Relaxed structures from a DFT study of randomly placed Ti atoms on Hf sites in HfN (Fm-3m); 12.0 per 100 lattice sites, or 24% of the Hf sites

They can include metastable forms, forms that only their symmetry keeps from distorting, and reference structures, such as a clean host or a free molecule. Many lattices were held, and may come from another functional. Learned potentials proposed many of the starting structures, and made any amorphous part.

A periodic cell (79 Hf, 104 N and 25 Ti atoms), relaxed in PBEsol with the lattice free:
208
Lattice="6.6561 -8.8733 6.6593 -11.0809 -6.6424 0.0041 4.4424 -6.6523 -11.1003" pbc="T T T"
N -4.427 -15.533 -8.896
Hf -4.405 -13.301 -8.892
N -2.21 -13.308 -8.893
Hf -0.01 -13.278 -8.872
N -4.427 -11.084 -8.86
Hf -2.211 -11.09 -8.855
N 0.002 -11.067 -8.867
Hf 2.209 -11.06 -8.851
Hf 0.022 -8.862 -8.855
N 2.226 -8.852 -8.867
Hf 4.455 -8.884 -8.882
N -2.198 -8.846 -8.872
N 4.434 -6.66 -8.881
Hf 2.186 -6.63 -8.905
N -0.014 -17.734 -6.66
N -2.213 -15.529 -6.664
N -4.425 -13.305 -6.668
N 0.004 -13.284 -6.652
N -6.628 -11.081 -6.657
N 2.216 -11.054 -6.652
N 6.677 -11.095 -6.652
N 0.013 -8.872 -6.667
N 4.439 -8.875 -6.672
N -4.412 -8.846 -6.652
N 2.207 -6.681 -6.663
Ti -2.246 -17.728 -6.567
Hf -4.377 -15.578 -6.632
Hf -0.036 -15.541 -6.629
N 2.225 -15.507 -6.644
Hf -2.213 -13.261 -6.623
Hf 2.23 -13.28 -6.643
N 4.463 -13.307 -6.616
Hf 6.688 -13.262 -6.593
Ti -4.411 -11.097 -6.623
N -2.195 -11.074 -6.649
Ti 0.032 -11.069 -6.626
Hf 4.46 -11.093 -6.632
Hf -2.227 -8.878 -6.626
Ti 2.203 -8.87 -6.629
Hf 4.423 -6.656 -6.643
Hf -0.003 -6.63 -6.642
Hf 2.201 -4.458 -6.647
Hf 2.271 -19.968 -4.465
N -2.241 -17.749 -4.455
Hf 4.479 -17.733 -4.464
Ti -2.219 -15.569 -4.477
Hf -4.389 -13.279 -4.463
Ti -2.212 -11.093 -4.507
N -0.007 -11.081 -4.451
Hf 2.229 -11.109 -4.452
Hf -4.407 -8.865 -4.463
Hf 0.014 -8.869 -4.485
N 2.225 -8.865 -4.458
Hf 4.423 -8.873 -4.467
N -0.008 -6.655 -4.453
Ti 2.233 -6.671 -4.48
N -4.404 -6.649 -4.464
Ti -2.252 -6.606 -4.498
N -0.015 -19.957 -4.427
Hf -0.034 -17.735 -4.445
N 2.224 -17.732 -4.417
N 6.666 -17.697 -4.446
N -4.407 -15.556 -4.445
N 0.003 -15.514 -4.417
Hf 2.257 -15.477 -4.417
N 4.482 -15.497 -4.407
Ti 6.658 -15.473 -4.43
N 8.855 -15.483 -4.433
N -2.2 -13.315 -4.435
Hf -0.007 -13.285 -4.445
N 2.261 -13.293 -4.399
Ti 4.501 -13.31 -4.414
N 6.657 -13.302 -4.41
Ti 8.802 -13.288 -4.44
Hf -6.641 -11.084 -4.448
N -4.402 -11.077 -4.446
N 4.476 -11.117 -4.437
Ti 6.701 -11.142 -4.416
N -6.636 -8.865 -4.4
N -2.202 -8.863 -4.443
N 4.434 -6.661 -4.436
Hf -0.008 -4.453 -4.442
N 2.223 -4.459 -4.422
Hf -2.237 -17.758 -2.271
Hf -4.402 -15.54 -2.255
N -2.189 -15.526 -2.25
Ti 6.66 -13.309 -2.296
N -2.208 -11.084 -2.26
N 6.656 -11.132 -2.253
N -2.224 -6.637 -2.26
Hf 0.006 -6.647 -2.255
Hf 0.011 -19.956 -2.217
N 0.007 -17.728 -2.217
Hf 2.239 -17.739 -2.184
Hf 0.038 -15.488 -2.191
N 2.243 -15.499 -2.187
N 6.654 -15.493 -2.233
Hf 4.451 -15.446 -2.207
N -4.413 -13.302 -2.234
Hf -2.186 -13.302 -2.229
N 0.05 -13.303 -2.216
Ti 2.236 -13.331 -2.168
N 4.453 -13.308 -2.215
N 8.841 -13.31 -2.241
Hf 4.46 -11.166 -2.248
Hf -4.441 -11.06 -2.213
Hf 0.014 -11.112 -2.218
N 2.238 -11.117 -2.231
N -6.649 -11.046 -2.2
N -8.855 -8.86 -2.187
N -4.463 -8.853 -2.237
Hf -2.216 -8.861 -2.248
N 0.002 -8.87 -2.246
Hf 2.224 -8.85 -2.237
N 4.447 -8.885 -2.237
N -6.647 -6.644 -2.21
Hf -4.466 -6.646 -2.216
N 2.221 -6.637 -2.24
Hf 4.428 -6.635 -2.222
Hf -2.216 -4.413 -2.238
N 0.006 -4.41 -2.229
Hf 2.236 -4.394 -2.196
Ti 0.015 -2.217 -2.203
Ti -6.659 -8.875 -2.144
N -2.195 -17.749 -0.012
Hf 0.053 -17.741 0.003
N -4.411 -15.531 -0.012
Hf -2.19 -15.51 0.006
N 0.054 -15.505 0.008
N 4.425 -15.508 0.009
Ti 2.258 -15.432 -0.005
Ti 4.427 -13.35 -0.001
Hf -4.436 -13.289 0.003
N -2.169 -13.301 -0.003
Ti 0.053 -13.331 -0.048
N 2.241 -13.331 -0.017
N 6.627 -13.321 -0.039
Hf 2.229 -11.151 -0.025
N -4.458 -11.075 -0.005
Hf -2.187 -11.096 0.002
N 0.018 -11.12 0
N 4.438 -11.126 -0.012
Hf 6.641 -11.132 -0.023
Ti -6.695 -11.038 -0.004
Ti -8.809 -8.875 -0.02
N -6.686 -8.853 -0.011
Hf -4.492 -8.857 -0.021
N -2.238 -8.868 -0.006
Hf 0.003 -8.861 -0.003
N 2.229 -8.881 -0.002
Hf 4.451 -8.872 0
N -8.849 -6.675 0.005
Ti -6.675 -6.652 -0.049
N -4.47 -6.635 -0.003
Hf -2.216 -6.642 0.002
N 0.012 -6.63 -0.007
Hf 2.239 -6.616 0.028
N 4.438 -6.61 0.003
N -6.646 -4.45 0.007
Hf -4.464 -4.421 -0.049
N -2.217 -4.411 -0.004
Hf 0.032 -4.391 -0.005
N 2.243 -4.396 0.013
Hf -2.24 -2.193 -0.035
N 0.029 -2.21 -0.016
Hf 0.002 -0.02 -0.019
Hf -2.202 -17.733 2.247
Hf -4.423 -15.534 2.235
N -2.184 -15.525 2.24
Hf 0.04 -15.505 2.215
N -4.428 -13.297 2.239
Hf -2.173 -13.309 2.225
N 0.026 -13.311 2.227
Hf 2.228 -13.325 2.199
N 4.44 -13.327 2.186
N -6.679 -11.072 2.242
Hf -4.472 -11.074 2.212
N -2.22 -11.091 2.228
Hf 0.025 -11.118 2.231
N 2.231 -11.099 2.239
Hf 4.445 -11.108 2.231
N 6.662 -11.107 2.234
Hf -6.691 -8.896 2.185
N -4.453 -8.854 2.224
Hf -2.21 -8.864 2.224
N 0.015 -8.872 2.246
Hf 2.225 -8.885 2.235
N 4.437 -8.871 2.243
N -2.22 -6.635 2.232
Hf 0.018 -6.628 2.227
Hf 4.416 -6.605 2.223
N 0.034 -4.424 2.23
Ti 2.262 -4.408 2.159
N 2.222 -6.619 2.257
N -4.422 -15.525 4.444
N -2.191 -13.316 4.438
N 2.203 -13.287 4.415
N 0.039 -11.105 4.437
N 4.43 -11.082 4.435
Hf -2.17 -15.555 4.479
Hf -4.468 -13.275 4.472
Ti 0.028 -13.283 4.501
Hf -2.181 -11.094 4.456
Ti 2.189 -11.095 4.468
Hf 0.043 -8.866 4.494
N 2.226 -8.872 4.471
Hf 4.416 -8.886 4.482
N 4.427 -6.631 4.47

A periodic cell (79 Hf, 104 N and 25 Ti atoms), relaxed in PBEsol with the lattice free:
208
Lattice="-11.0808 -0.0015 -6.6399 -4.4464 8.875 8.8787 4.4491 8.8768 -8.8791" pbc="T T T"
Ti -4.464 8.826 -13.343
N -6.609 8.877 -13.328
Hf -8.832 6.666 -11.089
N -6.616 6.656 -11.115
Hf -4.411 6.679 -11.057
N -8.843 8.884 -11.096
Hf -6.584 8.874 -11.104
N -4.421 8.9 -11.092
Hf -2.259 8.901 -11.051
N 0.001 8.887 -11.076
N -6.61 11.097 -11.088
Ti -4.404 11.089 -11.096
Hf -8.865 4.424 -8.882
N -6.608 4.436 -8.851
Ti -2.288 6.66 -8.85
Hf -8.857 8.872 -8.868
N -6.592 8.873 -8.878
Ti -4.37 8.883 -8.864
N -2.234 8.876 -8.866
Hf -0.036 8.898 -8.855
N 2.245 8.891 -8.869
N -8.841 11.11 -8.878
Hf -6.597 11.091 -8.867
N -4.379 11.053 -8.906
Ti -2.21 11.102 -8.871
N -6.639 13.309 -8.872
N -8.836 6.648 -8.848
Hf -6.579 6.654 -8.848
N -4.396 6.665 -8.833
Hf -8.847 13.349 -8.819
N -4.435 4.476 -6.653
Hf -2.266 4.48 -6.663
N -6.61 6.654 -6.65
N -2.241 6.663 -6.654
Hf -0.031 6.661 -6.653
N 2.247 6.661 -6.67
N -4.411 8.842 -6.662
Hf -6.585 8.855 -6.653
Hf -2.243 8.852 -6.676
N 0.006 8.91 -6.658
Hf 2.247 8.87 -6.675
N -6.623 11.103 -6.651
Hf -4.413 11.072 -6.68
N -2.184 11.073 -6.681
Ti 0.009 11.145 -6.709
N 2.219 11.121 -6.664
Ti -6.645 13.318 -6.655
N -4.412 13.294 -6.659
Hf -2.153 13.267 -6.7
Hf -8.891 2.203 -6.593
N -6.656 2.216 -6.637
N -8.871 4.42 -6.62
Hf -11.1 4.472 -6.577
Hf -6.62 4.451 -6.623
Hf -8.884 6.63 -6.607
Ti -4.377 6.651 -6.646
N -8.848 8.866 -6.636
N -11.073 11.109 -6.628
Hf -8.84 11.107 -6.65
N -8.848 13.36 -6.637
N -6.69 15.51 -6.644
N -11.042 15.556 -6.633
Ti -8.908 15.571 -6.619
Ti -11.027 17.681 -6.6
Ti -4.394 4.482 -4.46
N -4.41 6.651 -4.473
Ti -2.301 6.658 -4.468
N -2.232 8.849 -4.456
Hf -0.006 8.872 -4.453
N -4.414 11.059 -4.452
N 0.007 11.097 -4.477
Hf 2.21 11.112 -4.477
Hf -8.861 13.352 -4.456
Hf -6.684 15.534 -4.456
Ti -11.032 15.605 -4.465
Hf -11.046 2.216 -4.421
N -8.873 2.206 -4.388
Hf -6.692 2.239 -4.405
N -4.455 2.261 -4.42
N -11.108 4.443 -4.417
N -6.648 4.437 -4.422
Hf -0.001 4.443 -4.435
Ti -8.892 4.452 -4.405
N -2.237 4.471 -4.436
Ti -11.093 6.619 -4.424
N -8.873 6.631 -4.424
Hf -6.599 6.634 -4.447
N -0.034 6.657 -4.442
N -11.082 8.833 -4.398
Ti -4.397 8.825 -4.443
Hf -8.894 8.858 -4.409
N -6.623 8.866 -4.438
Hf -11.101 11.071 -4.387
N -8.864 11.102 -4.419
Hf -6.625 11.096 -4.45
Hf -2.203 11.094 -4.439
N -11.069 13.341 -4.428
N -6.649 13.316 -4.431
Hf -4.434 13.314 -4.437
N -2.205 13.304 -4.433
Hf 0.013 13.314 -4.442
N -4.439 15.528 -4.422
N -8.894 15.562 -4.433
Hf -11.064 4.437 -2.26
N -6.681 2.216 -2.181
N -2.227 2.226 -2.2
Hf 0.014 2.206 -2.215
Hf -4.458 2.254 -2.188
N -8.865 4.409 -2.227
Hf -6.655 4.405 -2.219
N -4.442 4.446 -2.208
N -0.014 4.43 -2.192
Hf -2.251 4.469 -2.217
Hf -13.28 6.648 -2.231
Hf -8.9 6.643 -2.246
N -6.648 6.646 -2.222
Hf -4.405 6.639 -2.239
N -11.091 6.674 -2.218
N -2.217 6.656 -2.213
Hf -0.018 6.652 -2.227
Hf -2.232 8.841 -2.242
N -13.285 8.879 -2.183
Ti -11.114 8.887 -2.222
N -8.889 8.867 -2.205
Hf -6.628 8.886 -2.218
N -4.426 8.865 -2.245
N -0.006 8.88 -2.214
Ti -13.275 11.075 -2.191
N -11.096 11.077 -2.198
Hf -8.862 11.097 -2.173
N -6.654 11.104 -2.201
Hf -4.438 11.095 -2.216
N -2.217 11.111 -2.229
Hf -0.005 11.116 -2.218
Hf -11.081 13.315 -2.194
N -8.871 13.328 -2.184
Hf -6.674 13.32 -2.152
N -4.416 13.313 -2.219
Ti -2.18 13.338 -2.199
N 0.004 13.352 -2.232
N -6.653 15.544 -2.183
Hf -4.437 15.523 -2.188
N -2.187 15.517 -2.207
Ti 0.005 15.538 -2.173
N -4.469 2.244 0.025
N -0.02 2.195 0.008
Hf -2.244 2.252 0.041
Hf -8.877 4.394 0.005
N -6.625 4.404 -0.008
N -2.24 4.456 0.019
Hf -11.101 6.648 0.039
N -8.869 6.642 -0.005
Hf -6.632 6.63 0.002
N -4.4 6.621 -0.015
N -13.333 6.659 0.03
N -0.036 6.653 0.027
N -2.221 8.841 0.006
Hf -0.017 8.846 0.018
Hf -13.324 8.851 0.03
N -11.1 8.867 0.002
Hf -8.876 8.888 -0.001
N -6.653 8.883 0.001
Hf -4.429 8.875 -0.003
N -13.307 11.079 0.028
Hf -11.099 11.089 -0.009
N -8.865 11.13 0.022
Ti -6.681 11.099 0.002
N -4.455 11.098 0.007
Hf -2.21 11.115 -0.024
Ti -8.822 13.332 0.022
N -6.673 13.326 0.025
Hf -4.454 13.319 -0.009
N -2.221 13.328 -0.003
Hf -0.001 13.366 -0.023
N -4.449 15.545 0.017
Hf -2.157 15.542 -0.013
Ti -4.405 4.412 0.065
Ti -2.22 6.592 0.072
N -4.402 4.411 2.205
Ti -2.263 4.457 2.17
Hf -8.888 6.636 2.227
N -6.644 6.639 2.229
Hf -4.402 6.611 2.183
N -2.186 6.631 2.203
N -8.898 8.882 2.225
Hf -6.662 8.893 2.214
N -4.425 8.852 2.219
Hf -2.184 8.862 2.245
Hf -8.862 11.128 2.222
N -6.658 11.12 2.206
Hf -4.441 11.095 2.229
N -2.222 11.087 2.232
N -4.453 13.32 2.218
Hf -2.201 13.317 2.241
N -13.343 8.851 2.263
Hf -11.136 8.858 2.258
N -2.213 4.446 4.419
Hf -6.688 11.111 4.45
N -4.427 11.095 4.447
N -2.223 13.294 4.438
Hf -6.639 6.635 4.475
N -4.423 6.654 4.465
N -11.139 8.881 4.469
Hf -8.877 8.875 4.453
N -6.648 8.875 4.452
Hf -4.425 8.875 4.454
N -4.438 8.847 6.701
Hf -6.634 8.862 6.686

A periodic cell (79 Hf, 104 N and 25 Ti atoms), relaxed in PBEsol with the lattice free:
208
Lattice="0.0009 -8.8649 8.8645 -4.4541 8.889 8.8883 -13.3023 -2.2067 -2.2078" pbc="T T T"
N -13.285 -2.196 0.01
Hf -11.042 -2.205 0.015
N -8.843 -2.234 0.022
Ti -6.709 -2.24 0.041
N -11.086 0.013 0.012
Hf -8.871 -0.003 0.024
N -6.654 -0.006 0.013
N -13.286 -4.419 2.244
Hf -11.036 -4.433 2.207
N -8.872 -4.405 2.205
Hf -13.314 -2.192 2.242
N -11.06 -2.204 2.238
Ti -8.838 -2.21 2.195
N -6.677 -2.201 2.215
Hf -4.462 -2.212 2.197
N -2.235 -2.208 2.219
Hf -0.01 -2.216 2.214
N -13.301 0.035 2.237
Hf -6.697 0.02 2.227
N -4.461 0.032 2.22
Hf -2.236 0.038 2.219
Hf -11.032 0.022 2.253
N -8.866 -0.008 2.255
Ti -8.893 2.191 2.251
N -8.868 -6.647 4.417
N -11.088 -4.411 4.448
Hf -8.858 -4.426 4.437
N -8.877 -2.18 4.427
N -4.462 -2.202 4.448
N -2.24 0.015 4.448
N -8.875 2.217 4.427
Hf -6.668 2.195 4.436
N -4.457 2.236 4.433
Hf -2.258 2.233 4.445
Hf -4.425 4.434 4.44
Hf -13.288 -8.858 4.474
Hf -11.089 -6.651 4.46
N -13.321 -6.646 4.467
Hf -6.651 -6.627 4.451
Hf -13.323 -4.436 4.495
N -6.66 -4.419 4.454
Hf -4.458 -4.446 4.475
N -2.222 -4.445 4.455
N -13.312 -2.198 4.479
Hf -11.06 -2.167 4.46
Hf -6.697 -2.191 4.46
Hf -2.224 -2.218 4.45
Hf -13.286 0.034 4.495
N -11.065 0.023 4.478
Ti -8.879 0.024 4.45
N -6.689 0.006 4.458
Hf -4.463 0.043 4.463
Hf -15.527 2.239 4.454
Hf -11.079 2.206 4.463
N -13.307 2.253 4.481
Hf -13.297 -11.053 6.641
N -8.88 0.006 6.638
Ti -6.641 0.055 6.647
Hf -8.884 2.175 6.643
Hf -6.649 4.431 6.648
N -8.868 -8.866 6.659
N -13.305 -8.824 6.653
Ti -11.088 -8.824 6.669
N -2.237 -6.662 6.657
Ti -13.27 -6.632 6.668
N -11.101 -6.645 6.666
Hf -8.879 -6.642 6.659
N -6.649 -6.635 6.66
Ti -4.457 -6.608 6.675
Ti -6.612 -4.466 6.69
N -13.336 -4.424 6.69
Hf -11.114 -4.421 6.684
N -8.858 -4.409 6.66
N -4.458 -4.444 6.691
Hf -2.245 -4.428 6.713
N -15.525 -2.219 6.711
Hf -13.309 -2.19 6.712
N -11.091 -2.183 6.707
Hf -8.882 -2.167 6.663
N -6.671 -2.207 6.655
Hf -4.465 -2.231 6.698
N -2.238 -2.213 6.698
Hf -15.535 0.021 6.703
N -13.294 0.036 6.692
Ti -11.118 0.019 6.669
N -4.472 0.006 6.671
Hf -2.247 0.013 6.683
N -15.505 2.23 6.677
Ti -13.289 2.224 6.674
N -11.103 2.222 6.671
N -6.66 2.211 6.654
Ti -4.477 2.193 6.657
N -2.238 2.231 6.675
Hf -15.491 4.439 6.691
N -13.311 4.44 6.695
N -8.895 4.444 6.654
N -4.436 4.428 6.656
Hf -11.137 4.474 6.684
Hf -13.301 6.676 6.696
Hf -13.291 -8.826 8.839
Hf -4.433 -8.84 8.848
N -2.219 -8.835 8.841
N -13.315 -6.607 8.869
Hf -11.087 -6.647 8.869
N -8.858 -6.641 8.897
Hf -6.618 -6.605 8.87
N -4.44 -6.617 8.87
Hf -2.265 -6.61 8.855
N -15.521 -4.384 8.883
Hf -13.346 -4.366 8.893
N -11.101 -4.391 8.89
Hf -8.878 -4.405 8.888
N -6.641 -4.423 8.858
Ti -4.467 -4.446 8.852
N -2.224 -4.399 8.879
Ti -15.543 -2.211 8.915
N -13.313 -2.187 8.918
Ti -11.067 -2.174 8.907
N -8.892 -2.208 8.893
Hf -6.666 -2.223 8.855
N -4.432 -2.23 8.883
Ti -2.226 -2.227 8.883
N -15.532 -0.001 8.891
Hf -13.292 -0.007 8.896
N -11.104 0.009 8.867
Hf -8.908 -0.02 8.862
N -6.664 0 8.858
Hf -4.427 0.022 8.881
Hf -15.488 2.244 8.897
Hf -11.16 2.237 8.872
N -8.889 2.225 8.868
Hf -6.626 2.208 8.864
N -4.427 2.217 8.874
N -13.319 2.255 8.886
N -6.672 4.444 8.874
Hf -4.453 4.423 8.881
N -15.505 4.461 8.892
Ti -13.285 4.471 8.918
N -11.126 4.464 8.883
Hf -8.899 4.476 8.884
N -8.927 6.697 8.873
Hf -6.667 6.692 8.869
N -4.435 6.673 8.872
Hf -2.242 -4.403 11.05
N -15.522 -6.592 11.086
Hf -13.319 -6.606 11.106
N -11.074 -6.613 11.098
N -6.66 -6.639 11.084
Ti -4.426 -6.612 11.064
N -2.236 -6.614 11.082
Ti -15.508 -4.356 11.088
N -13.32 -4.379 11.096
Hf -11.078 -4.357 11.097
N -8.878 -4.422 11.083
Hf -6.66 -4.438 11.074
N -4.446 -4.424 11.056
N -15.49 -2.202 11.077
Ti -13.331 -2.225 11.08
N -11.126 -2.193 11.086
Ti -8.936 -2.186 11.094
N -6.674 -2.211 11.081
Hf -4.384 -2.197 11.071
Hf -15.513 0.009 11.068
N -13.311 0.026 11.102
Hf -11.113 -0.03 11.101
N -8.882 -0.003 11.088
Hf -6.659 0.011 11.095
N -4.419 0.022 11.088
N -15.51 2.23 11.115
N -11.12 2.232 11.101
Hf -8.892 2.236 11.1
N -6.654 2.224 11.099
Ti -4.439 2.203 11.105
Ti -13.305 2.289 11.093
Hf -6.648 4.434 11.103
N -4.425 4.421 11.1
Hf -11.167 4.474 11.07
N -8.904 4.457 11.121
N -15.522 -4.407 13.297
Hf -13.31 -4.377 13.294
N -11.103 -4.399 13.315
Hf -8.901 -4.395 13.275
N -6.66 -4.424 13.288
Hf -15.512 -2.191 13.298
N -13.285 -2.184 13.307
Ti -11.078 -2.19 13.251
N -8.903 -2.2 13.288
Hf -6.689 -2.182 13.301
N -4.438 -2.203 13.292
N -15.532 0.027 13.334
Hf -13.322 0.011 13.308
N -11.11 0.011 13.314
Hf -8.892 0.001 13.325
N -6.65 0.021 13.327
Hf -4.409 0.015 13.291
Hf -6.674 2.223 13.341
N -4.445 2.227 13.308
Hf -4.453 4.441 13.308
N -8.888 2.227 13.356
N -15.524 -2.163 15.532
N -11.106 -2.189 15.527
Hf -8.901 -2.177 15.53
N -6.668 -2.187 15.52
Hf -4.439 -2.172 15.508
Hf -11.083 0.015 15.54
Ti -6.705 0.023 15.531
N -4.462 0.03 15.522
N -8.875 0.062 15.534
